Relaxed structures from a DFT study of gaseous MoOClBr; name: bromochlorooxomolybdenum

They can include metastable forms and fragments. An ion may have rearranged or come apart. Learned potentials proposed many of the starting structures.

The neutral form of MoOClBr (1 Br, 1 Cl, 1 Mo and 1 O atoms, triplet), relaxed in ωB97X-D3(BJ):
4
pbc="F F F"
Mo 0.006 -0.178 -0.001
O 0.391 -1.767 0.096
Cl -2.042 0.474 -0.724
Br 1.644 1.471 0.629

The cation of MoOClBr (1 Br, 1 Cl, 1 Mo and 1 O atoms, charge +1, doublet), relaxed in ωB97X-D3(BJ):
4
pbc="F F F"
Mo -0.151 -0.127 0.417
O 0.367 -1.632 0.132
Cl -1.817 0.394 -0.873
Br 1.601 1.365 0.324

The anion of MoOClBr (1 Br, 1 Cl, 1 Mo and 1 O atoms, charge -1, doublet), relaxed in ωB97X-D3(BJ):
4
pbc="F F F"
Mo 0.009 -0.167 -0.032
O 0.477 -1.745 -0.218
Cl -2.172 0.471 -0.597
Br 1.686 1.441 0.848
